Relaxed structures from a DFT study of the aqueous cleavage of the Ga-Sb bond of Ga(OH)2(H2O)-SbH2 (a cluster model of GaSb) by H3PO4; 3 further explicit waters

They can include metastable forms and fragments. Learned potentials proposed many of the starting structures.

The reactants' complex (1 Ga, 15 H, 10 O, 1 P and 1 Sb atoms, singlet), relaxed in B3LYP-D4 in a continuum of water:
28
pbc="F F F"
O -0.016 1.085 1.018
Ga -1.646 0.978 -0.096
O -1.088 2.181 -1.41
O -1.269 -0.754 -0.977
Sb -3.843 0.898 1.309
O 3.319 0.413 -2.582
P 1.9 0.479 -1.847
O 2.196 0.737 -0.386
O 1.223 1.762 -2.494
O 1.079 -0.751 -2.141
O 2.618 -1.388 1.27
O -1.363 -2.589 0.915
O 0.268 -1.076 2.52
H 0.844 1.011 0.492
H -1.798 2.412 -2.027
H -0.366 -0.796 -1.435
H -1.312 -1.508 -0.311
H -4.771 0.78 -0.134
H -3.954 2.613 1.284
H 3.274 0.157 -3.52
H 0.028 0.34 1.687
H 0.292 1.949 -2.112
H 2.539 -0.619 0.65
H 3.434 -1.233 1.769
H -2.263 -2.641 1.274
H -0.835 -2.12 1.606
H 1.191 -1.259 2.189
H 0.316 -1.062 3.488

The products' complex (1 Ga, 15 H, 10 O, 1 P and 1 Sb atoms, singlet), relaxed in B3LYP-D4 in a continuum of water:
28
pbc="F F F"
O 2.921 0.429 0.475
Ga 1.199 0.674 1.021
O 0.417 2.334 0.886
O 1.061 0.316 2.928
Sb 0.788 1.685 -2.806
O -1.914 -1.552 1.299
P -1.181 -1.223 0.039
O -1.107 -2.496 -0.878
O -1.934 -0.156 -0.842
O 0.273 -0.746 0.258
O -0.627 -1.438 3.601
O 0.263 -2.31 -3.09
O -2.182 2.138 0.306
H 3.487 1.175 0.723
H 0.727 2.787 0.084
H 0.916 1.102 3.48
H 0.38 -0.413 3.228
H -0.489 0.92 -3.664
H 1.602 2.063 -4.275
H 0.65 -1.418 -3.148
H -0.563 -2.41 -1.728
H -2.077 0.749 -0.389
H -1.139 -1.555 2.749
H 1.648 0.201 -2.674
H 1.026 -2.91 -3.079
H -0.203 -2.293 3.775
H -2.705 2.086 1.12
H -1.235 2.261 0.6

An intermediate (1 Ga, 15 H, 10 O, 1 P and 1 Sb atoms, singlet), relaxed in B3LYP-D4 in a continuum of water:
28
pbc="F F F"
O 1.405 1.147 -0.066
Ga 0.611 -0.337 -1.073
O -0.847 0.437 -1.983
O -0.228 2.703 1.264
Sb 2.476 -1.871 -2.062
O -2.668 -0.273 1.145
P -1.951 -1.48 0.404
O -2.487 -1.461 -1.096
O -2.295 -2.751 1.08
O -0.438 -1.156 0.334
O 1.469 -2.015 2.149
O 3.113 0.087 1.613
O -2.295 1.929 -0.3
H 2.104 0.805 0.579
H -0.669 0.627 -2.916
H 0.006 3.64 1.177
H -1.054 2.585 0.734
H 2.805 -0.717 -3.295
H 1.325 -2.664 -3.063
H 0.785 1.756 0.452
H -2.026 -0.754 -1.637
H -2.589 0.602 0.659
H 0.712 -1.762 1.574
H 1.115 -2.009 3.051
H 2.586 -0.718 1.86
H 3.894 -0.252 1.148
H -3.053 2.398 -0.678
H -1.804 1.504 -1.057

An intermediate (1 Ga, 15 H, 10 O, 1 P and 1 Sb atoms, singlet), relaxed in B3LYP-D4 in a continuum of water:
28
pbc="F F F"
O 0.805 -2.505 -0.131
Ga 1.358 -0.773 0.203
O 3.11 -0.323 -0.196
O 3.049 2.343 -0.59
Sb 0.833 -0.031 2.702
O 0.699 2.616 -1.641
P -0.338 1.528 -1.17
O -1.058 1.904 0.084
O 0.386 0.165 -1.082
O -1.287 1.447 -2.426
O -2.945 -0.545 -2.223
O -1.868 -2.283 -0.405
O -2.209 -0.2 1.48
H -0.89 -2.451 -0.324
H 3.734 -0.613 0.487
H 3.142 1.368 -0.401
H 3.111 2.78 0.274
H 2.234 0.161 3.621
H -0.04 -1.114 3.64
H 1.621 2.539 -1.209
H 0.052 1.429 2.962
H -2.134 -0.959 0.865
H -3.783 -0.276 -1.816
H 1.063 -3.12 0.572
H -2.547 -1.193 -1.588
H -1.972 0.697 -2.357
H -2.3 -3.145 -0.314
H -1.826 0.556 0.982
